Relaxed surfaces of ZrTl (Cmcm)

Miller indices refer to the conventional cell with roughly a = 3.5 Å, b = 12.0 Å, c = 4.5 Å. A slab's termination, or an adsorbate's site, needn't be the most stable one. Unless it was free, the lattice is the bulk crystal's, which may come from another functional.

A (010) slab (4 Tl and 4 Zr atoms), relaxed in r2SCAN with the first 4 atoms held:
8
Lattice="3.4478 0 0 0 4.5033 0 0 0 25.155" pbc="T T F"
Tl 0 1.126 6.174
Zr 1.724 3.377 7.34
Zr 0 1.126 9.241
Tl 1.724 3.377 10.379
Tl 1.724 1.126 12.271
Zr 0 3.377 13.381
Zr 1.724 1.126 15.302
Tl 0 3.377 16.459

A (010) slab with F added as an adsorbate (1 F, 16 Tl and 16 Zr atoms), relaxed in r2SCAN with the first 16 atoms held:
33
Lattice="6.8956 4.5033 0 -6.8956 4.5033 0 0 0 25.155" pbc="T T F"
Tl 0 1.126 6.174
Tl -3.448 5.629 6.174
Tl 0 5.629 6.174
Tl 3.448 5.629 6.174
Zr -5.172 3.377 7.34
Zr -1.724 3.377 7.34
Zr 1.724 3.377 7.34
Zr 5.172 3.377 7.34
Zr 0 1.126 9.241
Zr -3.448 5.629 9.241
Zr 0 5.629 9.241
Zr 3.448 5.629 9.241
Tl -5.172 3.377 10.379
Tl -1.724 3.377 10.379
Tl 1.724 3.377 10.379
Tl 5.172 3.377 10.379
Tl -5.15 5.629 12.275
Tl -1.67 5.629 12.27
Tl 1.67 5.629 12.27
Tl 5.15 5.629 12.275
Zr -3.448 3.377 13.349
Zr 3.448 3.377 13.349
Zr 0 3.312 13.414
Zr 0 7.946 13.414
Zr -1.628 1.126 15.317
Zr 1.628 1.126 15.317
Zr -1.987 5.629 15.262
Zr 1.987 5.629 15.262
Tl 0 3.833 16.427
Tl 0 7.425 16.427
Tl -3.448 3.377 16.53
Tl 3.448 3.377 16.53
F 0 1.126 16.796

A (010) slab with F added as an adsorbate (1 F, 16 Tl and 16 Zr atoms), relaxed in r2SCAN with the first 16 atoms held:
33
Lattice="6.8956 4.5033 0 -6.8956 4.5033 0 0 0 25.155" pbc="T T F"
Tl 0 1.126 6.174
Tl -3.448 5.629 6.174
Tl 0 5.629 6.174
Tl 3.448 5.629 6.174
Zr -5.172 3.377 7.34
Zr -1.724 3.377 7.34
Zr 1.724 3.377 7.34
Zr 5.172 3.377 7.34
Zr 0 1.126 9.241
Zr -3.448 5.629 9.241
Zr 0 5.629 9.241
Zr 3.448 5.629 9.241
Tl -5.172 3.377 10.379
Tl -1.724 3.377 10.379
Tl 1.724 3.377 10.379
Tl 5.172 3.377 10.379
Tl -1.636 1.136 12.23
Tl -1.812 5.639 12.23
Tl 1.724 5.643 12.222
Tl 1.724 1.135 12.416
Zr -3.44 3.323 13.431
Zr -0.031 3.458 13.361
Zr 3.479 3.458 13.361
Zr -0.008 7.826 13.431
Zr -1.712 5.461 15.217
Zr 5.159 5.461 15.217
Zr 1.724 5.559 15.259
Zr -5.172 5.32 15.539
Tl 0.086 3.268 16.4
Tl 3.362 3.268 16.4
Tl -3.125 3.117 16.538
Tl -0.323 7.621 16.538
F -5.172 4.696 17.411

A (010) slab (16 Tl and 16 Zr atoms), relaxed in r2SCAN with the first 16 atoms held:
32
Lattice="6.8956 4.5033 0 -6.8956 4.5033 0 0 0 25.155" pbc="T T F"
Tl 0 1.126 6.174
Tl -3.448 5.629 6.174
Tl 0 5.629 6.174
Tl 3.448 5.629 6.174
Zr -5.172 3.377 7.34
Zr -1.724 3.377 7.34
Zr 1.724 3.377 7.34
Zr 5.172 3.377 7.34
Zr 0 1.126 9.241
Zr -3.448 5.629 9.241
Zr 0 5.629 9.241
Zr 3.448 5.629 9.241
Tl -5.172 3.377 10.379
Tl -1.724 3.377 10.379
Tl 1.724 3.377 10.379
Tl 5.172 3.377 10.379
Tl -5.168 5.629 12.267
Tl -1.72 5.629 12.27
Tl 1.72 5.629 12.27
Tl 5.168 5.629 12.267
Zr -3.448 3.377 13.379
Zr 0 3.375 13.371
Zr 3.448 3.377 13.379
Zr 0 7.883 13.371
Zr -5.166 5.629 15.298
Zr -1.729 5.629 15.301
Zr 1.729 5.629 15.301
Zr 5.166 5.629 15.298
Tl 0 3.378 16.441
Tl 0 7.88 16.441
Tl -3.448 3.377 16.454
Tl 3.448 3.377 16.454
